Relaxed structures: RaCd2As2

Films of RaCd2As2 with (11-20) faces were cut to different thicknesses. Each has the bulk's composition, and bare surfaces. Indices refer to the conventional cell of the ordered crystal (P-3m1). The in-plane lattice was held at the bulk's, and all atoms relaxed.

The (11-20) surface of RaCd2As2 (P-3m1), 4.5 Å film, relaxed in HSE06 (VASP):
10
Lattice="7.9245 0 0 0 7.9294 0 0 0 15.2656" pbc="T T F"
As 2.1 1.285 6.453
Ra 0 3.965 6.516
As 5.825 6.644 6.453
Cd 4.89 1.149 6.868
Cd 3.035 6.78 6.868
Cd 3.035 2.816 8.397
Cd 4.89 5.114 8.397
Ra 0 0 8.75
As 5.825 2.679 8.812
As 2.1 5.25 8.812

The (11-20) surface of RaCd2As2 (P-3m1), 4.5 Å film, relaxed in PBEsol (VASP):
10
Lattice="7.8185 0 0 0 7.8465 0 0 0 15.2656" pbc="T T F"
As 2.059 1.267 6.429
As 5.76 6.579 6.429
Ra 0 3.923 6.532
Cd 4.827 1.142 6.887
Cd 2.992 6.705 6.887
Cd 2.992 2.781 8.379
Cd 4.827 5.065 8.379
Ra 0 0 8.733
As 5.76 2.656 8.837
As 2.059 5.19 8.837

The (11-20) surface of RaCd2As2 (P-3m1), 4.5 Å film, relaxed in r2SCAN (VASP):
10
Lattice="7.9393 0 0 0 7.9349 0 0 0 15.2656" pbc="T T F"
As 2.103 1.278 6.447
As 5.836 6.657 6.447
Ra 0 3.967 6.497
Cd 4.894 1.146 6.889
Cd 3.045 6.789 6.889
Cd 3.045 2.822 8.377
Cd 4.894 5.113 8.377
Ra 0 0 8.769
As 5.836 2.689 8.818
As 2.103 5.246 8.818

The (11-20) surface of RaCd2As2 (P-3m1), 6.8 Å film, relaxed in HSE06 (VASP):
15
Lattice="7.9245 0 0 0 7.9294 0 0 0 17.5311" pbc="T T F"
Ra 0 3.965 6.337
As 2.237 1.343 6.387
As 5.687 6.586 6.387
Cd 4.861 1.175 6.881
Cd 3.063 6.754 6.881
Ra 0 0 8.766
Cd 2.716 2.551 8.766
As 5.987 2.776 8.766
As 1.937 5.153 8.766
Cd 5.208 5.379 8.766
Cd 4.861 1.175 10.65
Cd 3.063 6.754 10.65
As 2.237 1.343 11.144
As 5.687 6.586 11.144
Ra 0 3.965 11.194

The (11-20) surface of RaCd2As2 (P-3m1), 6.8 Å film, relaxed in PBEsol (VASP):
15
Lattice="7.8185 0 0 0 7.8465 0 0 0 17.5311" pbc="T T F"
As 2.19 1.324 6.391
Ra 0 3.923 6.353
As 5.629 6.522 6.391
Cd 4.797 1.167 6.904
Cd 3.021 6.679 6.904
Ra 0 0 8.766
Cd 2.69 2.503 8.766
As 5.906 2.766 8.766
As 1.912 5.081 8.766
Cd 5.128 5.343 8.766
Cd 4.797 1.167 10.627
Cd 3.021 6.679 10.627
As 2.19 1.324 11.14
As 5.629 6.522 11.14
Ra 0 3.923 11.178

The (11-20) surface of RaCd2As2 (P-3m1), 6.8 Å film, relaxed in r2SCAN (VASP):
15
Lattice="7.9393 0 0 0 7.9349 0 0 0 17.5311" pbc="T T F"
Ra 0 3.967 6.32
As 2.241 1.34 6.385
As 5.698 6.595 6.385
Cd 4.863 1.176 6.891
Cd 3.076 6.759 6.891
Ra 0 0 8.766
Cd 2.725 2.548 8.766
As 5.989 2.784 8.766
As 1.95 5.15 8.766
Cd 5.214 5.387 8.766
Cd 4.863 1.176 10.64
Cd 3.076 6.759 10.64
As 2.241 1.34 11.146
As 5.698 6.595 11.146
Ra 0 3.967 11.211

The (11-20) surface of RaCd2As2 (P-3m1), 9.1 Å film, relaxed in HSE06 (VASP):
20
Lattice="7.9245 0 0 0 7.9294 0 0 0 19.7967" pbc="T T F"
As 2.229 1.363 6.405
Ra 0 3.965 6.417
As 5.695 6.567 6.405
Cd 4.866 1.161 6.823
Cd 3.059 6.768 6.823
Ra 0 0 8.601
Cd 2.885 2.602 8.749
As 5.861 2.722 8.749
As 2.063 5.208 8.749
Cd 5.04 5.328 8.749
As 2.063 1.243 11.048
Cd 5.04 1.363 11.047
Cd 2.885 6.566 11.047
As 5.861 6.686 11.048
Ra 0 3.965 11.196
Cd 3.059 2.803 12.974
Cd 4.866 5.126 12.974
Ra 0 0 13.379
As 5.695 2.602 13.391
As 2.229 5.327 13.391

The (11-20) surface of RaCd2As2 (P-3m1), 9.1 Å film, relaxed in PBEsol (VASP):
20
Lattice="7.8185 0 0 0 7.8465 0 0 0 19.7967" pbc="T T F"
As 2.191 1.349 6.414
As 5.627 6.498 6.414
Ra 0 3.923 6.455
Cd 4.808 1.152 6.854
Cd 3.01 6.695 6.854
Ra 0 0 8.606
Cd 2.853 2.563 8.756
As 5.792 2.701 8.774
As 2.027 5.145 8.774
Cd 4.966 5.283 8.756
As 2.027 1.222 11.023
Cd 4.966 1.36 11.041
Cd 2.853 6.486 11.041
As 5.792 6.625 11.023
Ra 0 3.923 11.19
Cd 3.01 2.772 12.943
Cd 4.808 5.075 12.943
Ra 0 0 13.342
As 5.627 2.574 13.383
As 2.191 5.272 13.383

The (11-20) surface of RaCd2As2 (P-3m1), 9.1 Å film, relaxed in r2SCAN (VASP):
20
Lattice="7.9393 0 0 0 7.9349 0 0 0 19.7967" pbc="T T F"
As 2.236 1.361 6.399
Ra 0 3.967 6.396
As 5.703 6.574 6.399
Cd 4.871 1.16 6.833
Cd 3.068 6.775 6.833
Ra 0 0 8.601
Cd 2.892 2.599 8.747
Cd 5.047 5.336 8.747
As 5.865 2.728 8.752
As 2.075 5.207 8.752
As 2.075 1.24 11.045
Cd 5.047 1.369 11.05
Cd 2.892 6.566 11.05
As 5.865 6.695 11.045
Ra 0 3.967 11.196
Cd 3.068 2.808 12.963
Cd 4.871 5.127 12.963
Ra 0 0 13.4
As 5.703 2.606 13.398
As 2.236 5.329 13.398
